Relaxed structures: Si0.0625Ge0.9375/Si0.21875Ge0.78125 on Si0.21875Ge0.78125(001)

Each layer is strained to the substrate's lattice, and an alloy is one quasirandom cell.

A superlattice of the two layers (Ge81Si15), relaxed in r2SCAN:
96
Lattice="7.9224 0 0 0 7.9224 0 0 0 33.7682" pbc="T T T"
Ge 0.033 0.024 0.714
Ge 0.006 3.94 0.653
Ge 3.955 3.972 0.691
Ge 3.929 7.914 0.739
Si 1.974 0.002 2.124
Ge 1.971 3.959 2.105
Ge 5.951 3.967 2.093
Ge 5.949 7.918 2.115
Ge 1.979 1.957 3.511
Ge 5.943 1.985 3.521
Ge 5.954 5.938 3.532
Ge 1.969 5.965 3.509
Ge 0.002 1.979 4.942
Ge 3.959 1.98 4.938
Ge 3.957 5.943 4.933
Ge 0.005 5.944 4.962
Ge -0.001 0.009 6.378
Ge 3.962 -0.001 6.362
Ge 0.004 3.953 6.374
Ge 3.958 3.962 6.359
Ge 1.986 0.006 7.792
Ge 5.937 0.006 7.793
Ge 1.987 3.955 7.791
Ge 5.936 3.955 7.792
Ge 2.009 1.982 9.228
Ge 5.914 1.978 9.234
Ge 1.981 5.94 9.203
Ge 5.942 5.944 9.208
Ge 0.004 1.98 10.63
Si 3.958 1.978 10.625
Ge 0.004 5.942 10.63
Ge 3.958 5.944 10.625
Ge 3.934 0.029 12.027
Ge 3.962 3.932 12.015
Ge 0.027 0.001 12.057
Ge 7.922 3.96 12.055
Si 1.989 0.004 13.434
Ge 5.933 0.007 13.438
Ge 1.995 3.956 13.459
Ge 5.927 3.953 13.465
Ge 1.988 1.939 14.845
Ge 1.998 5.981 14.837
Ge 5.935 1.966 14.885
Ge 5.924 5.955 14.862
Ge 0.005 5.959 16.249
Ge 3.948 1.936 16.305
Ge 0.013 1.962 16.276
Ge 3.956 5.984 16.304
Si 3.956 0 17.73
Ge 0.012 3.97 17.656
Ge 3.95 3.959 17.675
Ge 0.005 7.911 17.716
Si 5.921 0.001 19.056
Ge 1.975 3.988 19.099
Ge 5.948 3.957 19.071
Si 2.001 7.898 19.08
Ge 1.955 1.95 20.465
Ge 5.968 1.944 20.47
Si 1.986 5.973 20.451
Ge 5.936 5.976 20.452
Ge 0.03 5.96 21.839
Si 0.005 1.964 21.861
Ge 3.957 1.969 21.865
Ge 3.93 5.956 21.858
Ge 0.004 3.938 23.232
Ge 0.032 0.025 23.269
Ge 3.931 0.005 23.302
Ge 3.957 3.958 23.266
Si 1.972 0.009 24.677
Ge 5.952 0.007 24.672
Ge 1.974 3.95 24.681
Ge 5.947 3.955 24.677
Ge 1.955 1.944 26.091
Ge 5.966 1.973 26.115
Ge 1.979 5.976 26.058
Ge 5.942 5.95 26.083
Ge 3.951 1.943 27.513
Si 0.009 1.967 27.49
Ge 0.004 5.955 27.483
Ge 3.956 5.98 27.506
Ge 0.003 0.025 28.905
Si 3.957 0.002 28.931
Ge 0.01 3.937 28.854
Ge 3.952 3.96 28.887
Si 5.924 0.008 30.254
Ge 1.971 3.98 30.303
Ge 5.951 3.95 30.279
Si 1.998 7.907 30.275
Si 1.978 5.977 31.64
Ge 5.944 5.98 31.645
Ge 1.958 1.947 31.675
Ge 5.964 1.94 31.681
Ge 0.032 5.966 33.04
Ge 3.929 5.959 33.039
Si 0.005 1.959 33.067
Ge 3.956 1.966 33.08
